Relaxed surfaces of Y2Bi4O8Te (P4/mmm)

Miller indices refer to the conventional cell with roughly a = 5.5 Å, c = 8.9 Å. A slab's termination, or an adsorbate's site, needn't be the most stable one. Unless it was free, the lattice is the bulk crystal's, which may come from another functional.

A (001) slab (16 Bi, 32 O, 4 Te and 8 Y atoms), relaxed in r2SCAN:
60
Lattice="5.4817 0 0 0 10.9633 0 0 0 34.6433" pbc="T T F"
Te 0 0 7.947
Bi 2.741 0 9.92
Bi 0 2.57 9.961
Bi 0 8.394 9.961
Bi 2.741 5.482 10.074
O 1.376 1.4 11.119
O 4.106 1.4 11.119
O 1.389 4.127 11.09
O 4.092 4.127 11.09
O 1.389 6.836 11.09
O 4.092 6.836 11.09
O 1.376 9.564 11.119
O 4.106 9.564 11.119
Y 0 5.482 12.441
Y 0 0 12.532
Y 2.741 2.768 12.48
Y 2.741 8.195 12.48
O 1.38 1.379 13.863
O 4.101 1.379 13.863
O 1.378 4.103 13.861
O 4.104 4.103 13.861
O 1.378 6.861 13.861
O 4.104 6.861 13.861
O 1.38 9.584 13.863
O 4.101 9.584 13.863
Bi 2.741 0 14.972
Bi 0 2.757 14.971
Bi 2.741 5.482 14.969
Bi 0 8.206 14.971
Te 0 0 17.331
Te 0 5.482 17.312
Bi 2.741 0 19.674
Bi 0 2.725 19.673
Bi 2.741 5.482 19.671
Bi 0 8.239 19.673
O 1.378 1.379 20.783
O 4.104 1.379 20.783
O 1.38 4.102 20.78
O 4.101 4.102 20.78
O 1.38 6.861 20.78
O 4.101 6.861 20.78
O 1.378 9.584 20.783
O 4.104 9.584 20.783
Y 0 5.482 22.111
Y 0 0 22.203
Y 2.741 2.714 22.163
Y 2.741 8.25 22.163
O 1.376 4.082 23.524
O 4.106 4.082 23.524
O 1.376 6.881 23.524
O 4.106 6.881 23.524
O 1.389 1.355 23.553
O 4.092 1.355 23.553
O 1.389 9.609 23.553
O 4.092 9.609 23.553
Bi 2.741 0 24.57
Bi 0 2.912 24.682
Bi 2.741 5.482 24.723
Bi 0 8.051 24.682
Te 0 5.482 26.696

A (001) slab (8 Bi, 16 O, 2 Te and 4 Y atoms), relaxed in r2SCAN with the first 11 atoms held:
30
Lattice="5.4817 0 0 0 5.4817 0 0 0 32.2949" pbc="T T F"
Bi 2.741 0 12.625
Bi 0 2.741 12.625
Te 0 0 14.973
Bi 2.741 0 17.322
Bi 0 2.741 17.322
O 1.379 1.379 18.431
O 4.103 1.379 18.431
O 1.379 4.103 18.431
O 4.103 4.103 18.431
Y 0 0 19.809
Y 2.741 2.741 19.809
Bi 2.741 0 7.685
Bi 0 2.741 7.685
O 1.368 1.368 8.705
O 4.114 1.368 8.705
O 1.368 4.114 8.705
O 4.114 4.114 8.705
Y 0 0 10.188
Y 2.741 2.741 10.162
O 1.382 1.382 11.471
O 4.1 1.382 11.471
O 1.382 4.1 11.471
O 4.1 4.1 11.471
O 1.386 1.386 21.149
O 4.096 1.386 21.149
O 1.386 4.096 21.149
O 4.096 4.096 21.149
Bi 2.741 0 22.298
Bi 0 2.741 22.298
Te 0 0 24.308
